Relaxed surfaces of TaCoNi2 (Pmmn)

Miller indices refer to the conventional cell with roughly a = 5.1 Å, b = 4.2 Å, c = 4.5 Å. A slab's termination, or an adsorbate's site, needn't be the most stable one. Unless it was free, the lattice is the bulk crystal's, which may come from another functional.

A (001) slab (8 Co, 16 Ni and 8 Ta atoms, net moment 1.1 μB), relaxed in r2SCAN:
32
Lattice="4.1712 0 0 0 5.0886 0 0 0 31.6616" pbc="T T F"
Ni 2.086 1.287 7.522
Ni 2.086 3.802 7.522
Co 0 2.544 8.101
Ta 0 0 8.36
Ta 2.086 2.544 9.654
Co 2.086 0 9.884
Ni 0 1.258 10.57
Ni 0 3.831 10.57
Ni 2.086 1.294 11.998
Ni 2.086 3.795 11.998
Co 0 2.544 12.71
Ta 0 0 12.875
Ta 2.086 2.544 14.24
Co 2.086 0 14.412
Ni 0 1.256 15.116
Ni 0 3.832 15.116
Ni 2.086 1.288 16.545
Ni 2.086 3.801 16.545
Co 0 2.544 17.25
Ta 0 0 17.421
Ta 2.086 2.544 18.787
Co 2.086 0 18.952
Ni 0 1.25 19.664
Ni 0 3.838 19.664
Ni 2.086 1.286 21.092
Ni 2.086 3.802 21.092
Co 0 2.544 21.778
Ta 0 0 22.007
Ta 2.086 2.544 23.302
Co 2.086 0 23.561
Ni 0 1.258 24.139
Ni 0 3.831 24.139

A (010) slab (12 Co, 24 Ni and 12 Ta atoms), relaxed in r2SCAN:
48
Lattice="5.0886 0 0 0 9.0943 0 0 0 25.328" pbc="T T F"
Co 2.544 1.517 7.411
Co 2.544 6.064 7.411
Ni 1.325 3.813 7.492
Ni 3.764 3.813 7.492
Ni 1.325 8.36 7.492
Ni 3.764 8.36 7.492
Ta 0 1.587 7.561
Ta 0 6.134 7.561
Ni 1.286 0.716 9.544
Ni 3.802 0.716 9.544
Ta 2.544 2.944 9.532
Co 0 3.105 9.519
Ni 1.286 5.263 9.544
Ni 3.802 5.263 9.544
Ta 2.544 7.491 9.532
Co 0 7.652 9.519
Co 2.544 1.413 11.627
Ta 0 1.591 11.622
Ni 1.257 3.832 11.618
Ni 3.832 3.832 11.618
Co 2.544 5.96 11.627
Ta 0 6.138 11.622
Ni 1.257 8.379 11.618
Ni 3.832 8.379 11.618
Ni 1.287 0.716 13.71
Ni 3.801 0.716 13.71
Ta 2.544 2.956 13.706
Co 0 3.134 13.701
Ni 1.287 5.263 13.71
Ni 3.801 5.263 13.71
Ta 2.544 7.503 13.706
Co 0 7.681 13.701
Co 2.544 1.442 15.809
Ta 0 1.604 15.796
Ni 1.258 3.831 15.784
Ni 3.831 3.831 15.784
Co 2.544 5.989 15.809
Ta 0 6.151 15.796
Ni 1.258 8.378 15.784
Ni 3.831 8.378 15.784
Ni 1.219 0.735 17.836
Ni 3.869 0.735 17.836
Ta 2.544 2.96 17.767
Ni 1.219 5.282 17.836
Ni 3.869 5.282 17.836
Ta 2.544 7.507 17.767
Co 0 3.03 17.917
Co 0 7.577 17.917

A (012) slab (24 Co, 48 Ni and 24 Ta atoms), relaxed in r2SCAN:
96
Lattice="5.0886 0 0 0 19.0023 0 0 0 25.3853" pbc="T T F"
Co 2.544 8.019 7.515
Co 2.544 17.52 7.515
Ni 1.245 3.257 7.646
Ni 3.844 3.257 7.646
Ni 1.245 12.758 7.646
Ni 3.844 12.758 7.646
Ta 0 8.153 7.688
Ta 0 17.654 7.688
Ta 2.544 0.999 7.849
Ni 1.284 5.842 7.839
Ni 3.804 5.842 7.839
Ta 2.544 10.5 7.849
Ni 1.284 15.343 7.839
Ni 3.804 15.343 7.839
Co 0 1.156 8.034
Co 0 10.657 8.034
Co 2.544 4.298 9.41
Co 2.544 13.799 9.41
Ta 0 4.431 9.576
Ni 1.261 9.165 9.595
Ni 3.828 9.165 9.595
Ta 0 13.932 9.576
Ni 1.261 18.666 9.595
Ni 3.828 18.666 9.595
Ta 2.544 6.868 9.748
Ta 2.544 16.369 9.748
Ni 1.299 2.155 9.855
Ni 3.79 2.155 9.855
Co 0 7.014 9.936
Ni 1.299 11.656 9.855
Ni 3.79 11.656 9.855
Co 0 16.515 9.936
Co 2.544 0.686 11.469
Co 2.544 10.187 11.469
Ta 0 0.757 11.61
Ni 1.259 5.495 11.554
Ni 3.83 5.495 11.554
Ta 0 10.258 11.61
Ni 1.259 14.996 11.554
Ni 3.83 14.996 11.554
Ta 2.544 3.256 11.807
Ni 1.294 7.999 11.818
Ni 3.794 7.999 11.818
Ta 2.544 12.757 11.807
Ni 1.294 17.5 11.818
Ni 3.794 17.5 11.818
Co 0 3.333 11.938
Co 0 12.835 11.938
Co 2.544 6.513 13.447
Co 2.544 16.014 13.447
Ni 1.25 1.847 13.567
Ni 3.839 1.847 13.567
Ta 0 6.59 13.578
Ni 1.25 11.348 13.567
Ni 3.839 11.348 13.567
Ta 0 16.092 13.578
Ni 1.285 4.351 13.831
Ni 3.803 4.351 13.831
Ta 2.544 9.089 13.775
Ni 1.285 13.852 13.831
Ni 3.803 13.852 13.831
Ta 2.544 18.59 13.775
Co 0 9.16 13.916
Co 0 18.662 13.916
Co 2.544 2.833 15.449
Co 2.544 12.334 15.449
Ni 1.246 7.691 15.53
Ni 3.843 7.691 15.53
Ni 1.246 17.192 15.53
Ni 3.843 17.192 15.53
Ta 0 2.978 15.638
Ta 0 12.48 15.638
Ni 1.284 0.682 15.791
Ni 3.805 0.682 15.791
Ta 2.544 5.415 15.809
Ni 1.284 10.183 15.791
Ni 3.805 10.183 15.791
Ta 2.544 14.916 15.809
Co 0 5.548 15.975
Co 0 15.05 15.975
Co 2.544 8.69 17.351
Co 2.544 18.191 17.351
Ni 1.26 4.004 17.546
Ni 3.828 4.004 17.546
Ta 0 8.847 17.536
Ni 1.26 13.506 17.546
Ni 3.828 13.506 17.546
Ta 0 18.349 17.536
Ta 2.544 1.693 17.698
Ni 1.3 6.589 17.74
Ni 3.789 6.589 17.74
Ta 2.544 11.195 17.698
Ni 1.3 16.09 17.74
Ni 3.789 16.09 17.74
Co 0 1.827 17.87
Co 0 11.328 17.87

A (201) slab (12 Co, 24 Ni and 12 Ta atoms), relaxed in r2SCAN:
48
Lattice="4.1712 0 0 0 10.4211 0 0 0 26.837" pbc="T T F"
Co 0 3.95 7.443
Ni 0 1.278 7.62
Ni 0 6.43 7.648
Ta 0 9.035 7.699
Ni 2.086 5.12 8.14
Co 2.086 7.611 8.244
Ni 2.086 10.386 8.199
Ta 2.086 2.575 8.269
Co 0 0.012 9.66
Ta 0 5.052 9.72
Ni 0 2.492 9.817
Ni 0 7.694 9.77
Ta 2.086 9.066 10.35
Ni 2.086 1.23 10.441
Co 2.086 3.731 10.502
Ni 2.086 6.437 10.451
Co 0 6.439 11.903
Ta 0 1.096 12.009
Ni 0 3.729 11.959
Ni 0 8.946 11.959
Ni 2.086 7.681 12.622
Ni 2.086 2.498 12.673
Ta 2.086 5.11 12.658
Co 2.086 10.164 12.708
Co 0 2.5 14.129
Ni 0 4.984 14.215
Ta 0 7.554 14.179
Ni 0 10.166 14.164
Ta 2.086 1.147 14.828
Ni 2.086 3.718 14.878
Co 2.086 6.225 14.935
Ni 2.086 8.935 14.878
Co 0 8.934 16.335
Ni 0 1.013 16.396
Ni 0 6.228 16.386
Ta 0 3.599 16.487
Ni 2.086 10.172 17.02
Ni 2.086 4.97 17.067
Ta 2.086 7.612 17.117
Co 2.086 2.232 17.177
Ni 0 2.279 18.638
Co 0 5.053 18.593
Ta 0 10.09 18.568
Ni 0 7.545 18.697
Ta 2.086 3.63 19.138
Ni 2.086 0.965 19.217
Ni 2.086 6.235 19.189
Co 2.086 8.715 19.395

A (001) slab (4 Co, 8 Ni and 4 Ta atoms, net moment 0.5 μB), relaxed in RPBE:
16
Lattice="4.2078 0 0 0 5.1493 0 0 0 22.7338" pbc="T T F"
Ni 2.104 1.304 7.507
Ni 2.104 3.846 7.507
Co 0 2.575 8.118
Ta 0 0 8.402
Ta 2.104 2.575 9.689
Co 2.104 0 9.91
Ni 0 1.27 10.65
Ni 0 3.879 10.65
Ni 2.104 1.305 12.084
Ni 2.104 3.845 12.084
Co 0 2.575 12.824
Ta 0 0 13.045
Ta 2.104 2.575 14.332
Co 2.104 0 14.616
Ni 0 1.271 15.227
Ni 0 3.878 15.227

A (001) slab with H added as an adsorbate (8 Co, 1 H, 16 Ni and 8 Ta atoms, net moment 1.4 μB), relaxed in RPBE with the first 16 atoms held:
33
Lattice="4.2078 5.1493 0 -4.2078 5.1493 0 0 0 22.7338" pbc="T T F"
Ni -2.104 3.846 6.257
Ni 2.104 3.846 6.257
Ni -2.104 6.453 6.257
Ni 2.104 6.453 6.257
Co 0 2.575 6.868
Co 0 7.724 6.868
Ta 0 0 7.152
Ta 0 5.149 7.152
Ta -2.104 2.575 8.439
Ta 2.104 2.575 8.439
Co -2.104 5.149 8.66
Co 2.104 5.149 8.66
Ni 0 1.27 9.4
Ni 0 3.879 9.4
Ni 0 6.419 9.4
Ni 0 9.029 9.4
Ni 2.101 3.836 10.831
Ni -2.099 3.852 10.846
Ni -2.099 6.447 10.846
Ni 2.101 6.463 10.831
Co 0 2.568 11.577
Co 0 7.731 11.577
Ta 0.017 5.149 11.787
Ta 4.193 5.149 11.776
Ta -2.094 2.58 13.085
Ta -2.094 7.718 13.085
Co 2.098 5.149 13.348
Co -2.147 5.149 13.358
Ni 0.014 1.266 13.981
Ni 0.015 3.878 13.965
Ni 0.015 6.421 13.965
Ni 0.014 9.033 13.981
H -3.179 5.149 14.701

A (001) slab with H added as an adsorbate (8 Co, 1 H, 16 Ni and 8 Ta atoms, net moment 1.5 μB), relaxed in RPBE with the first 16 atoms held:
33
Lattice="4.2078 5.1493 0 -4.2078 5.1493 0 0 0 22.7338" pbc="T T F"
Ni -2.104 3.846 6.257
Ni 2.104 3.846 6.257
Ni -2.104 6.453 6.257
Ni 2.104 6.453 6.257
Co 0 2.575 6.868
Co 0 7.724 6.868
Ta 0 0 7.152
Ta 0 5.149 7.152
Ta -2.104 2.575 8.439
Ta 2.104 2.575 8.439
Co -2.104 5.149 8.66
Co 2.104 5.149 8.66
Ni 0 1.27 9.4
Ni 0 3.879 9.4
Ni 0 6.419 9.4
Ni 0 9.029 9.4
Ni 2.107 3.841 10.831
Ni -2.107 6.457 10.839
Ni 2.106 6.471 10.824
Ni -2.109 3.868 10.865
Co -0.002 2.577 11.573
Co -0.004 7.72 11.575
Ta 0.023 5.152 11.782
Ta 4.185 5.151 11.784
Ta 2.093 2.577 13.096
Ta 2.099 7.707 13.091
Co -2.093 5.128 13.303
Co 2.099 5.14 13.389
Ni -0.025 1.261 13.979
Ni 0.012 3.855 13.963
Ni -0.008 6.398 13.981
Ni -0.012 9.027 13.966
H -1.653 6.21 14.522

A (001) slab with H added as an adsorbate (8 Co, 1 H, 16 Ni and 8 Ta atoms, net moment 1.2 μB), relaxed in RPBE with the first 16 atoms held:
33
Lattice="4.2078 5.1493 0 -4.2078 5.1493 0 0 0 22.7338" pbc="T T F"
Ni -2.104 3.846 6.257
Ni 2.104 3.846 6.257
Ni -2.104 6.453 6.257
Ni 2.104 6.453 6.257
Co 0 2.575 6.868
Co 0 7.724 6.868
Ta 0 0 7.152
Ta 0 5.149 7.152
Ta -2.104 2.575 8.439
Ta 2.104 2.575 8.439
Co -2.104 5.149 8.66
Co 2.104 5.149 8.66
Ni 0 1.27 9.4
Ni 0 3.879 9.4
Ni 0 6.419 9.4
Ni 0 9.029 9.4
Ni -2.105 3.845 10.83
Ni 2.104 3.84 10.84
Ni -2.104 6.459 10.84
Ni 2.103 6.454 10.83
Co -0.003 2.575 11.557
Co 0.004 7.724 11.573
Ta 4.204 5.148 11.789
Ta -0.003 5.151 11.789
Ta -2.093 2.575 13.078
Ta 2.083 2.575 13.115
Co -2.088 5.133 13.361
Co 2.12 5.165 13.361
Ni -0.011 1.27 14.033
Ni -0.011 3.879 14.033
Ni 0.006 6.422 13.959
Ni 0.006 9.026 13.959
H 0.804 2.575 14.777

A (001) slab with N added as an adsorbate (8 Co, 1 N, 16 Ni and 8 Ta atoms, net moment 0.6 μB), relaxed in RPBE with the first 16 atoms held:
33
Lattice="4.2078 5.1493 0 -4.2078 5.1493 0 0 0 22.7338" pbc="T T F"
Ni -2.104 3.846 6.257
Ni 2.104 3.846 6.257
Ni -2.104 6.453 6.257
Ni 2.104 6.453 6.257
Co 0 2.575 6.868
Co 0 7.724 6.868
Ta 0 0 7.152
Ta 0 5.149 7.152
Ta -2.104 2.575 8.439
Ta 2.104 2.575 8.439
Co -2.104 5.149 8.66
Co 2.104 5.149 8.66
Ni 0 1.27 9.4
Ni 0 3.879 9.4
Ni 0 6.419 9.4
Ni 0 9.029 9.4
Ni 2.104 3.82 10.816
Ni 2.104 6.469 10.785
Ni -2.104 3.838 10.852
Ni -2.104 6.426 10.878
Co 0.006 2.579 11.582
Co -0.006 7.728 11.582
Ta 0.057 5.154 11.784
Ta 4.151 5.154 11.784
Ta 2.104 2.622 13.11
Ta 2.104 7.573 13.144
Co -2.104 5.241 13.242
Co 2.104 5.044 13.537
Ni -0.007 1.278 13.958
Ni -0.113 3.906 14.011
Ni 0.007 6.428 13.958
Ni 0.113 9.055 14.011
N -2.104 3.915 14.467

A (001) slab with N added as an adsorbate (8 Co, 1 N, 16 Ni and 8 Ta atoms, net moment 0.7 μB), relaxed in RPBE with the first 16 atoms held:
33
Lattice="4.2078 5.1493 0 -4.2078 5.1493 0 0 0 22.7338" pbc="T T F"
Ni -2.104 3.846 6.257
Ni 2.104 3.846 6.257
Ni -2.104 6.453 6.257
Ni 2.104 6.453 6.257
Co 0 2.575 6.868
Co 0 7.724 6.868
Ta 0 0 7.152
Ta 0 5.149 7.152
Ta -2.104 2.575 8.439
Ta 2.104 2.575 8.439
Co -2.104 5.149 8.66
Co 2.104 5.149 8.66
Ni 0 1.27 9.4
Ni 0 3.879 9.4
Ni 0 6.419 9.4
Ni 0 9.029 9.4
Ni -2.1 3.849 10.829
Ni 2.108 6.449 10.829
Ni 2.099 3.843 10.853
Ni -2.109 6.455 10.853
Co 0.032 7.724 11.521
Co 0.009 2.574 11.57
Ta -0.014 5.149 11.788
Ta 4.195 5.15 11.788
Ta 2.07 7.723 13.055
Ta -2.012 7.723 13.211
Co -2.085 5.135 13.337
Co 2.122 5.161 13.336
Ni 0.039 6.398 13.983
Ni 0.039 9.048 13.983
Ni -0.075 1.287 14.068
Ni -0.075 3.86 14.067
N 1.01 2.574 14.764
